Relaxed structures: In0.4375Ga0.5625As/In0.6875Al0.3125As on In0.5Al0.5As(001)

Each layer is strained to the substrate's lattice, and an alloy is one quasirandom cell.

Bulk In0.6875Al0.3125As, strained in its (001) plane (5 Al, 16 As and 11 In atoms), relaxed in r2SCAN+rVV10:
32
Lattice="8.3099 0 0 0 8.3099 0 0 0 12.061" pbc="T T T"
In 4.17 4.175 0.666
In 8.295 4.177 0.668
Al 4.17 8.291 0.676
In 8.296 8.287 0.673
As 2.188 -0.001 2.14
As 2.079 4.153 2.209
As 6.232 4.161 2.236
As 6.122 8.299 2.166
In 2.116 2.069 3.77
In 6.195 2.068 3.775
In 2.118 6.239 3.764
In 6.196 6.24 3.769
As 0.001 2.067 5.305
As 8.304 6.243 5.278
As 4.155 2.177 5.421
As 4.166 6.132 5.396
Al 4.172 4.171 6.872
In 8.288 4.17 6.87
In 4.176 8.296 6.861
In 8.285 8.296 6.864
As 2.184 4.256 8.32
As 6.12 4.155 8.409
As 2.077 8.21 8.385
As 6.229 0.002 8.475
In 2.113 2.085 9.8
Al 6.196 2.08 9.803
Al 2.111 6.229 9.798
Al 6.201 6.232 9.8
As 0.002 6.221 11.1
As 8.21 2.087 11.189
As 4.155 6.331 11.214
As 4.256 1.979 11.304

A superlattice of the two layers (6 Al, 48 As, 14 Ga and 28 In atoms), relaxed in r2SCAN:
96
Lattice="8.3099 0 0 0 8.3099 0 0 0 35.5076" pbc="T T T"
In 8.29 4.166 0.731
Ga 4.163 4.165 0.76
Ga 4.165 8.295 0.825
In 8.294 8.297 0.794
As 2.171 4.233 2.174
As 6.128 4.15 2.236
As 2.162 8.226 2.241
As 6.143 0.005 2.3
Ga 6.176 2.102 3.644
Ga 2.128 6.205 3.625
Ga 6.183 6.209 3.622
In 2.12 2.099 3.685
As 8.306 6.144 4.923
As 8.188 2.174 5.048
As 4.16 6.226 5.051
As 4.269 2.077 5.177
Ga 8.263 4.199 6.439
Ga 4.186 4.19 6.459
Ga 4.197 8.268 6.467
In 8.272 8.275 6.462
As 2.08 4.159 7.747
As 2.188 0.003 7.847
As 6.214 4.262 7.869
As 6.125 8.205 7.969
In 2.147 2.113 9.379
In 6.18 2.108 9.385
In 2.135 6.204 9.374
Ga 6.177 6.204 9.377
As 8.204 6.212 10.73
As 0.009 2.097 10.854
As 4.266 6.203 10.932
As 4.164 2.102 11.057
Ga 4.2 8.27 12.332
In 8.272 8.268 12.316
Ga 4.198 4.194 12.391
In 8.27 4.199 12.384
As 2.175 8.192 13.711
As 2.184 4.273 13.786
As 6.14 8.305 13.842
As 6.126 4.158 13.915
In 2.13 2.05 15.18
Ga 6.17 2.048 15.241
Ga 2.138 6.263 15.215
Ga 6.179 6.26 15.243
As 0.01 6.256 16.508
As 8.223 2.059 16.573
As 4.233 1.971 16.736
As 4.151 6.339 16.671
In 4.165 4.171 18.146
In 8.3 4.174 18.092
Al 4.168 8.297 18.173
In 8.299 8.295 18.16
As 2.185 0.003 19.625
As 6.125 8.301 19.643
As 2.064 4.15 19.668
As 6.248 4.157 19.683
In 2.113 2.075 21.24
In 6.199 2.074 21.239
In 2.116 6.233 21.228
In 6.201 6.231 21.226
As 8.303 6.241 22.737
As 0 2.068 22.768
As 4.17 6.127 22.849
As 4.157 2.179 22.88
Al 4.173 4.171 24.325
In 8.287 4.171 24.324
In 4.177 8.294 24.313
In 8.284 8.294 24.32
As 2.184 4.257 25.762
As 2.076 8.209 25.835
As 6.231 0.001 25.926
As 6.121 4.155 25.853
In 2.109 2.09 27.241
Al 6.202 2.085 27.243
Al 2.107 6.223 27.239
Al 6.205 6.226 27.242
As 0.002 6.204 28.544
As 8.21 2.104 28.634
As 4.156 6.324 28.639
As 4.258 1.985 28.728
Al 4.172 8.29 30.139
In 8.296 8.287 30.148
In 4.171 4.175 30.155
In 8.293 4.177 30.205
As 2.194 8.308 31.59
As 6.117 8.297 31.619
As 2.102 4.154 31.724
As 6.206 4.161 31.756
In 2.145 2.038 33.243
In 2.151 6.269 33.242
In 6.166 2.036 33.256
In 6.17 6.269 33.253
As 0.004 2.047 34.723
As 0.001 6.262 34.703
As 4.151 2.053 34.945
As 4.168 6.254 34.926
